Relaxed point defects in SrAgTeF (P4/nmm)

Each is one defect in a periodic cell, named by the atoms that it adds and removes. Nearby atoms may have rearranged, and its site needn't be the most stable one. Unless it was free, the lattice is the bulk crystal's, which may come from another functional.

One interstitial H atom (Ag12F12HSr12Te12, charge +1), relaxed in r2SCAN+rVV10:
49
Lattice="-4.3106 8.6213 0 0 -4.3106 -9.586 -8.6213 -8.6213 0" pbc="T T T"
F -9.711 -3.227 -9.56
F -5.386 -3.227 -9.569
F -1.065 -3.226 -9.564
F -7.555 -9.717 -9.536
F -9.703 -7.543 -9.485
F -5.385 -7.519 -9.501
F -11.867 -5.398 -9.534
F -7.536 -5.403 -9.533
F -3.247 -5.395 -9.527
F -7.537 -1.074 -9.532
F -3.251 -1.077 -9.525
F -5.389 1.071 -9.513
Sr -7.544 -3.226 -8.264
Sr -7.544 -7.545 -8.214
Sr -11.873 -3.248 -8.231
Sr -3.235 -3.226 -8.249
Sr -7.541 1.085 -8.219
Sr -3.253 1.074 -8.206
Te -9.695 -5.352 -6.664
Te -5.404 -5.321 -6.655
Te -9.713 -1.136 -6.673
Te -1.079 -1.105 -6.651
Te -5.403 -1.075 -6.627
Te -5.405 3.233 -6.633
Ag -9.482 1.075 -5.053
Ag -9.859 -7.538 -4.889
Ag -7.545 -5.358 -4.789
Ag -11.854 -1.093 -4.79
Ag -3.264 -1.13 -4.753
Ag -3.26 3.299 -4.757
Ag -3.215 -5.343 -4.745
Ag -9.705 -3.241 -4.703
Ag -5.396 -3.232 -4.695
Ag -7.526 -1.128 -4.744
Ag -5.362 1.073 -4.705
Ag -5.404 5.394 -4.717
Te -7.607 -7.55 -2.92
Te -7.605 1.066 -2.861
Te -7.554 -3.255 -2.814
Te -11.861 -3.199 -2.827
Te -3.237 -3.231 -2.808
H -10.133 1.078 -2.803
Te -3.164 1.087 -2.848
Sr -9.72 -5.348 -1.196
Sr -5.377 -5.341 -1.185
Sr -9.688 -1.126 -1.18
Sr -5.384 -1.089 -1.249
Sr -1.096 -1.118 -1.2
Sr -5.381 3.24 -1.247

One interstitial H atom (Ag12F12HSr12Te12, charge -1), loosely relaxed in r2SCAN+rVV10:
49
Lattice="-4.3106 8.6213 0 0 -4.3106 -9.586 -8.6213 -8.6213 0" pbc="T T T"
F -7.507 -9.711 -9.562
F -9.598 -7.492 -9.563
F -9.69 -3.204 -9.557
F -3.273 -1.179 -9.578
F -11.855 -5.287 -9.535
F -1.072 -3.252 -9.548
Sr -3.245 1.096 -8.442
Sr -7.505 -7.528 -8.276
Sr -3.242 -3.272 -8.274
Sr -7.539 -3.233 -8.286
Sr -7.558 1.063 -8.328
Sr -11.882 -3.197 -8.099
Te -1.219 -0.935 -6.858
Te -5.436 3.11 -6.765
Te -9.677 -5.374 -6.697
Te -5.391 -5.384 -6.695
Te -5.39 -1.1 -6.711
Te -9.632 -1.032 -6.73
H -12.119 -3.05 -5.709
Ag -1.041 -3.227 -4.96
Ag -7.579 -9.776 -4.943
Ag -9.677 -7.575 -4.814
Ag -7.557 -5.39 -4.783
Ag -5.367 -3.233 -4.759
Ag -7.536 -1.103 -4.784
Ag -3.187 -1.082 -4.819
Ag -9.704 1.057 -4.79
Ag -5.361 1.054 -4.773
Ag -7.509 3.22 -4.822
Ag -3.24 3.306 -4.799
Ag -9.753 -3.226 -4.734
Te -7.544 -7.601 -2.921
Te -7.532 -3.249 -2.871
Te -3.143 -3.242 -2.942
Te -7.548 1.068 -2.883
Te -3.208 1.077 -2.899
Te -11.782 -3.255 -2.62
Sr -5.394 -5.412 -1.303
Sr -5.369 -1.085 -1.348
Sr -1.051 -1.072 -1.286
Sr -9.691 -1.048 -1.25
Sr -5.373 3.199 -1.317
Sr -9.67 -5.413 -1.218
F -5.369 -3.222 -0.049
F -7.503 -1.071 -0.01
F -3.255 -1.096 -0.044
F -5.387 1.05 -0.01
F -7.545 3.21 -0.041
F -5.449 5.365 -0.024

One interstitial H atom (Ag12F12HSr12Te12, atomic moments summing to 0.7 μB), loosely relaxed in r2SCAN+rVV10:
49
Lattice="-4.3106 8.6213 0 0 -4.3106 -9.586 -8.6213 -8.6213 0" pbc="T T T"
F -11.855 -5.347 -9.58
F -9.7 -3.222 -9.574
F -1.063 -3.245 -9.57
Sr -3.253 1.104 -8.358
Sr -7.518 -7.538 -8.302
Sr -3.239 -3.25 -8.291
Sr -7.539 -3.236 -8.296
Sr -7.546 1.069 -8.299
Sr -11.862 -3.214 -8.217
Te -1.176 -0.982 -6.793
Te -9.694 -5.378 -6.693
Te -5.395 -5.39 -6.722
Te -9.647 -1.063 -6.705
Te -5.404 -1.08 -6.713
Te -5.396 3.193 -6.73
H -12.258 -2.844 -5.643
Ag -11.855 -1.147 -4.855
Ag -9.694 -7.562 -4.793
Ag -7.532 -5.407 -4.805
Ag -9.678 -3.257 -4.755
Ag -5.369 -3.242 -4.786
Ag -7.527 -1.1 -4.791
Ag -3.219 -1.076 -4.811
Ag -9.674 1.068 -4.802
Ag -5.377 1.053 -4.783
Ag -7.537 3.204 -4.818
Ag -3.215 3.212 -4.784
Ag -5.316 5.379 -4.838
Te -7.55 -7.599 -2.949
Te -7.526 -3.255 -2.888
Te -3.161 -3.23 -2.922
Te -7.539 1.048 -2.886
Te -3.21 1.07 -2.871
Te -11.813 -3.261 -2.749
Sr -9.665 -5.422 -1.268
Sr -5.38 -5.413 -1.314
Sr -9.681 -1.065 -1.28
Sr -5.375 -1.089 -1.32
Sr -1.061 -1.076 -1.298
Sr -5.387 3.206 -1.298
F -7.519 -5.41 -0.002
F -9.659 -3.214 -0.002
F -5.361 -3.235 -0.034
F -7.526 -1.083 -0.008
F -3.234 -1.097 -0.025
F -5.382 1.064 -0.005
F -7.548 3.22 -0.022
F -3.245 3.195 -0.009
F -5.414 5.388 -0.015
